Relaxed crystal structures

AgHg2AlTe4 (I-42m), relaxed in r2SCAN+rVV10:
{"group": "I-42m", "cell": {"a": 6.439, "c": 12.525}, "sites": [["Ag", "2a", 0, 0, 0], ["Hg", "4d", 0, 0.5, 0.25], ["Al", "2b", 0, 0, 0.5], ["Te", "8i", 0.2401, 0.2401, 0.3834]]}

AgHg2GaTe4 (I-42m), relaxed in r2SCAN+rVV10:
{"group": "I-42m", "cell": {"a": 6.428, "c": 12.583}, "sites": [["Ag", "2a", 0, 0, 0], ["Hg", "4d", 0, 0.5, 0.25], ["Ga", "2b", 0, 0, 0.5], ["Te", "8i", 0.2407, 0.2407, 0.383]]}

MgHg2Te3 (Cc), relaxed in r2SCAN+rVV10:
{"group": "Cc", "cell": {"a": 7.952, "b": 13.777, "c": 7.975, "beta": 109.51}, "sites": [["Mg", "4a", 0, 0.0825, 0], ["Hg", "4a", 0.0013, 0.4159, 1.0019], ["Hg", "4a", 0.0015, 0.2499, 0.5029], ["Te", "4a", 0.3721, 0.0832, 0.1257], ["Te", "4a", 0.3789, 0.2529, 0.6268], ["Te", "4a", 0.3795, 0.419, 0.1305]]}
